Relaxed surfaces of N4C69 (R3)

Miller indices refer to the conventional cell with roughly a = 14.9 Å, c = 10.0 Å. A slab's termination, or an adsorbate's site, needn't be the most stable one. Unless it was free, the lattice is the bulk crystal's, which may come from another functional.

A (10-11) slab (138 C and 8 N atoms), relaxed in r2SCAN+rVV10 with the first 64 atoms held:
146
Lattice="9.2223 0 0 -2.8289 8.7777 0 0 0 28.5288" pbc="T T F"
C 3.471 3.726 10.879
C 2.28 4.492 10.941
C -0.104 6.001 11.065
C -1.3 6.755 11.128
C 5.526 8.261 11.275
C 7.154 0.218 11.371
C 4.77 1.736 11.52
C 3.576 2.503 11.591
C 1.191 4.03 11.723
C -0.002 4.783 11.785
C 6.837 6.294 11.913
C 5.648 7.046 11.985
C 4.876 0.514 12.231
C 3.245 8.511 12.176
C 2.482 2.051 12.369
C 1.286 2.81 12.437
C -1.092 4.321 12.565
C 6.942 5.082 12.627
C 4.593 6.545 12.803
C 3.358 7.297 12.896
C 3.778 0.07 13.002
C 2.583 0.831 13.071
C 0.189 2.349 13.214
C 8.216 3.107 13.283
C 5.83 4.668 13.412
N 4.725 5.408 13.48
C 2.232 6.845 13.688
C 1.047 7.631 13.712
C 1.488 0.37 13.845
C 0.296 1.122 13.918
C 7.106 2.659 14.066
C 5.915 3.422 14.147
N 2.317 5.711 14.382
C -0.041 7.17 14.483
C -1.238 7.924 14.549
C 8.423 0.656 14.693
C 7.235 1.416 14.765
C 4.821 2.921 14.953
N 3.698 3.626 15.053
C 1.301 5.244 15.102
C 0.068 5.956 15.189
C -2.318 7.454 15.316
C 5.705 8.196 15.393
C 6.168 0.924 15.545
C 4.974 1.674 15.629
C 2.655 3.2 15.763
C 1.443 3.993 15.817
C -1.012 5.479 15.965
C 7.004 6.232 16.024
C 4.628 7.715 16.168
C 3.443 8.469 16.247
C 3.893 1.212 16.406
C 2.707 1.972 16.478
C 0.351 3.522 16.588
C -0.872 4.264 16.666
C 5.924 5.765 16.793
N 4.738 6.505 16.861
C 2.354 8.012 17.029
C 1.17 8.765 17.111
C 1.618 1.519 17.255
C 0.437 2.292 17.312
C 7.262 3.802 17.439
C 6.051 4.551 17.503
C 3.67 6.045 17.64
C 5.645 2.157 6.668
C 4.606 2.837 6.699
N 8.499 0.113 6.76
C 1.928 4.533 6.845
C 0.878 5.181 6.942
C -1.689 7.063 7.05
C 7.22 0.096 7.246
N 6.268 7.599 7.221
C 6.003 0.954 7.251
C 3.426 2.563 7.376
C 2.213 3.312 7.458
C -0.305 4.949 7.627
C -1.519 5.741 7.706
C 5.317 6.961 7.938
C 4.775 0.54 8.028
C 4.172 7.698 7.983
C 3.546 1.322 8.089
C 1.094 2.872 8.242
C -0.125 3.651 8.326
C 6.706 5.115 8.509
C 5.485 5.778 8.607
C 3.09 7.305 8.729
C 1.943 8.111 8.768
C 2.414 0.885 8.877
N 1.217 1.647 8.956
C 8.033 3.151 9.133
C 6.841 3.891 9.22
C 4.407 5.345 9.382
C 3.22 6.107 9.444
C 0.853 7.685 9.549
C -0.338 8.452 9.611
C 0.137 1.175 9.747
C 8.16 1.922 9.84
C 5.757 3.413 10.015
C 4.551 4.153 10.099
C 2.146 5.69 10.229
C 0.963 6.466 10.279
C -1.412 7.973 10.409
C -2.602 8.734 10.469
C 7.067 1.44 10.648
C 5.868 2.199 10.727
C 2.479 6.795 17.728
C 0.083 8.309 17.898
C 1.72 0.295 17.97
C 8.569 1.828 18.098
C 7.371 2.582 18.164
C 4.981 4.081 18.294
C 3.789 4.841 18.356
C 1.397 6.338 18.527
C 0.197 7.095 18.607
C 8.669 0.609 18.824
C -2.192 8.617 18.758
C 6.293 2.122 18.952
C 5.103 2.881 19.014
C 2.706 4.389 19.154
C 1.514 5.131 19.241
C -0.886 6.636 19.403
C -2.078 7.397 19.479
C 7.581 0.154 19.621
C 6.389 0.911 19.686
C 4.019 2.43 19.807
C 2.834 3.176 19.872
C 0.438 4.665 20.046
C -0.763 5.417 20.125
C 6.056 6.947 20.28
C 4.862 7.713 20.35
C 5.292 0.468 20.481
C 4.101 1.233 20.538
C 1.777 2.682 20.674
C 0.59 3.437 20.754
C 7.364 4.964 20.928
C 6.189 5.715 20.999
C 3.746 7.273 21.145
C 2.574 8.023 21.208
C 2.933 0.838 21.313
N 1.819 1.54 21.366
C -0.547 3.126 21.481
C 7.62 3.755 21.575
C 5.043 5.405 21.723
C 4.008 6.067 21.785
C 1.406 7.736 21.917
C 0.369 8.398 21.962

A (10-11) slab (138 C and 8 N atoms), relaxed in r2SCAN+rVV10 with the first 64 atoms held:
146
Lattice="9.2223 0 0 -2.8289 8.7777 0 0 0 28.5756" pbc="T T F"
C 4.77 1.736 10.949
C 3.576 2.503 11.02
C 1.191 4.03 11.151
C -0.002 4.783 11.213
C 6.837 6.294 11.342
C 5.648 7.046 11.413
C 3.245 8.511 11.605
C 4.876 0.514 11.66
C 2.482 2.051 11.797
C 1.286 2.81 11.866
C -1.092 4.321 11.994
C 6.942 5.082 12.056
C 4.593 6.545 12.232
C 3.358 7.297 12.325
C 3.778 0.07 12.431
C 2.583 0.831 12.5
C 0.189 2.349 12.642
C 8.216 3.107 12.712
C 5.83 4.668 12.841
N 4.725 5.408 12.908
C 2.232 6.845 13.117
C 1.047 7.631 13.141
C 1.488 0.37 13.274
C 0.296 1.122 13.347
C 7.106 2.659 13.495
C 5.915 3.422 13.576
N 2.317 5.711 13.81
C -0.041 7.17 13.912
C -1.238 7.924 13.977
C 8.423 0.656 14.122
C 7.235 1.416 14.194
C 4.821 2.921 14.382
N 3.698 3.626 14.482
C 1.301 5.244 14.531
C 0.068 5.956 14.618
C -2.318 7.454 14.745
C 5.705 8.196 14.822
C 6.168 0.924 14.974
C 4.974 1.674 15.058
C 2.655 3.2 15.191
C 1.443 3.993 15.246
C -1.012 5.479 15.393
C 7.004 6.232 15.453
C 4.628 7.715 15.596
C 3.443 8.469 15.676
C 3.893 1.212 15.835
C 2.707 1.972 15.907
C 0.351 3.522 16.017
C -0.872 4.264 16.094
C 5.924 5.765 16.222
N 4.738 6.505 16.29
C 2.354 8.012 16.457
C 1.17 8.765 16.54
C 1.618 1.519 16.684
C 0.437 2.292 16.741
C 7.262 3.802 16.868
C 6.051 4.551 16.931
C 3.67 6.045 17.069
C 2.475 6.791 17.158
C 0.086 8.308 17.326
C 1.724 0.297 17.396
C 8.571 1.829 17.522
C 7.37 2.582 17.587
C 4.976 4.078 17.716
C -1.62 6.812 6.577
N 6.566 7.479 6.61
C 6.834 0.251 6.7
C 5.788 0.91 6.751
C 3.204 2.569 6.921
C 2.138 3.213 7.022
C -0.152 4.798 7.123
C -1.311 5.542 7.172
C 5.447 7.054 7.302
C 4.275 7.812 7.33
C 4.635 0.588 7.469
C 3.448 1.343 7.55
C 1.036 2.829 7.756
C -0.14 3.592 7.826
C 6.754 5.09 7.939
C 5.552 5.838 8
C 3.149 7.363 8.108
C 1.947 8.128 8.175
C 2.364 0.873 8.346
N 1.178 1.612 8.434
C 8.005 3.117 8.599
C 6.828 3.873 8.657
C 4.448 5.386 8.78
C 3.257 6.147 8.835
C 0.86 7.674 8.971
C -0.34 8.429 9.053
C 0.104 1.15 9.217
C 8.133 1.897 9.299
C 5.738 3.413 9.444
C 4.55 4.175 9.51
C 2.171 5.696 9.632
C 0.976 6.457 9.697
C -1.413 7.961 9.846
C -2.607 8.719 9.917
C 7.047 1.432 10.089
C 5.852 2.2 10.157
C 3.469 3.722 10.302
C 2.279 4.487 10.363
C -0.104 5.998 10.489
C -1.297 6.753 10.555
C 5.526 8.26 10.707
C 7.154 0.218 10.8
C 3.799 4.845 17.771
C 1.394 6.352 17.943
C 0.191 7.095 18.036
C -2.199 8.611 18.192
C 8.656 0.599 18.258
C 6.29 2.106 18.381
C 5.099 2.865 18.438
C 2.719 4.408 18.557
C 1.524 5.155 18.641
C -0.892 6.634 18.834
C -2.09 7.387 18.917
C 7.566 0.126 19.061
C 6.359 0.892 19.124
C 4.015 2.418 19.223
C 2.863 3.202 19.257
C 0.45 4.711 19.422
C -0.756 5.414 19.541
C 6.065 6.898 19.725
C 4.853 7.672 19.792
C 5.234 0.449 19.919
C 4.017 1.222 19.98
C 1.782 2.793 20.015
C 0.62 3.518 20.093
C 7.447 4.862 20.367
C 6.218 5.646 20.444
C 3.741 7.227 20.578
C 2.516 8.008 20.635
C 2.86 0.778 20.773
N 1.659 1.675 20.761
C -0.256 2.826 20.927
C 7.671 3.55 21.078
C 5.089 5.206 21.232
C 3.881 5.976 21.295
N 0.373 1.655 21.357
C 1.312 7.615 21.4
C 0.118 8.359 21.44
C 6.479 3.326 21.761
C 5.43 3.988 21.829
C 2.697 5.69 21.99
C 1.675 6.393 21.995
